Relaxed crystal structures

Th2AuGa3 (P-6m2), relaxed in r2SCAN:
{"group": "P-6m2", "cell": {"a": 4.351, "c": 8.357}, "sites": [["Th", "2g", 0, 0, 0.2432], ["Au", "1c", "1/3", "2/3", 0], ["Ga", "1d", "1/3", "2/3", 0.5], ["Ga", "1e", "2/3", "1/3", 0], ["Ga", "1f", "2/3", "1/3", 0.5]]}

Y2ZnGa3 (P3m1), relaxed in r2SCAN:
{"group": "P3m1", "cell": {"a": 4.327, "c": 7.456}, "sites": [["Y", "1a", 0, 0, 0], ["Y", "1a", 0, 0, 0.4886], ["Zn", "1b", "1/3", "2/3", 0.2349], ["Ga", "1b", "1/3", "2/3", 0.7656], ["Ga", "1c", "2/3", "1/3", 0.2497], ["Ga", "1c", "2/3", "1/3", 0.7262]]}

Er2CuGa3 (P3m1), relaxed in r2SCAN:
{"group": "P3m1", "cell": {"a": 4.309, "c": 7.118}, "sites": [["Er", "1a", 0, 0, 0], ["Er", "1a", 0, 0, 0.468], ["Cu", "1b", "1/3", "2/3", 0.1931], ["Ga", "1b", "1/3", "2/3", 0.7816], ["Ga", "1c", "2/3", "1/3", 0.2531], ["Ga", "1c", "2/3", "1/3", 0.6847]]}
